Relaxed surfaces of MnCo3Si4 (R3)

Miller indices refer to the conventional cell with roughly a = 6.3 Å, c = 7.7 Å. A slab's termination, or an adsorbate's site, needn't be the most stable one. Unless it was free, the lattice is the bulk crystal's, which may come from another functional.

A (10-11) slab (9 Co, 3 Mn and 12 Si atoms, net moment 7.6 μB), relaxed in r2SCAN with the first 8 atoms held:
24
Lattice="4.4204 0 0 -0.0143 4.4204 0 0 0 26.2883" pbc="T T F"
Si 0.847 2.256 11.643
Mn 4.39 4.404 11.56
Si 2.254 0.063 12.431
Co 3.141 2.192 12.56
Si 0.056 0.847 13.833
Co 0.966 3.144 13.772
Co 2.182 0.973 14.728
Si 3.079 3.089 14.675
Mn 4.375 4.307 7.058
Si 0.934 2.124 7.239
Si 2.215 0.032 7.866
Co 3.16 2.163 8.147
Co 0.967 3.185 9.352
Si 0.068 0.907 9.453
Si 3.09 3.119 10.22
Co 2.195 0.985 10.314
Mn 4.37 4.397 15.989
Si 0.851 2.247 16.08
Si 2.225 0.05 16.863
Co 3.147 2.197 16.916
Co 0.881 3.147 18.188
Si 0.032 0.885 18.387
Co 2.232 0.971 19.014
Si 3.045 3.185 19.025

A (2-1-13) slab (18 Co, 6 Mn and 24 Si atoms, net moment 21.4 μB), relaxed in r2SCAN with the first 18 atoms held:
48
Lattice="4.4204 0 0 -0.0143 9.8972 0 0 0 26.4957" pbc="T T F"
Si 0.028 5.68 11.089
Si 2.211 9.559 11.459
Si 0.819 1.976 11.732
Co 2.154 5.393 11.946
Co 0.938 7.762 12.06
Co 3.113 1.51 12.525
Mn 4.362 3.935 12.618
Si 3.05 7.309 12.844
Si 0.013 9.635 13.063
Si 2.211 3.617 13.433
Si 0.804 5.931 13.707
Co 2.139 9.348 13.92
Co 0.938 1.82 14.034
Co 3.098 5.465 14.499
Mn 4.347 7.89 14.593
Si 3.05 1.367 14.818
Si 0.013 3.693 15.037
Si 2.196 7.572 15.407
Si 4.365 7.942 7.265
Si 1.024 3.465 7.805
Co 2.126 7.373 8.061
Mn 4.368 5.78 8.339
Co 0.848 9.684 8.333
Co 3.179 3.564 8.615
Si 3.022 9.358 8.777
Si 4.363 1.708 9.072
Si 2.222 5.545 9.378
Si 0.842 7.876 9.767
Co 2.132 1.425 9.964
Co 0.949 3.844 10.113
Co 3.157 7.402 10.52
Mn 4.345 9.856 10.642
Si 3.062 3.341 10.86
Si 0.816 9.878 15.646
Co 2.15 3.335 15.897
Co 0.899 5.771 16.028
Co 3.095 9.504 16.362
Mn 4.372 1.961 16.785
Si 3.054 5.389 16.776
Si 0.019 7.749 17
Si 2.203 1.671 17.792
Si 0.969 3.958 17.837
Co 2.199 7.344 17.809
Co 0.922 9.717 17.877
Co 3.203 3.693 18.269
Mn 4.386 6.108 18.741
Si 3.129 9.3 18.654
Si 2.178 5.484 19.305
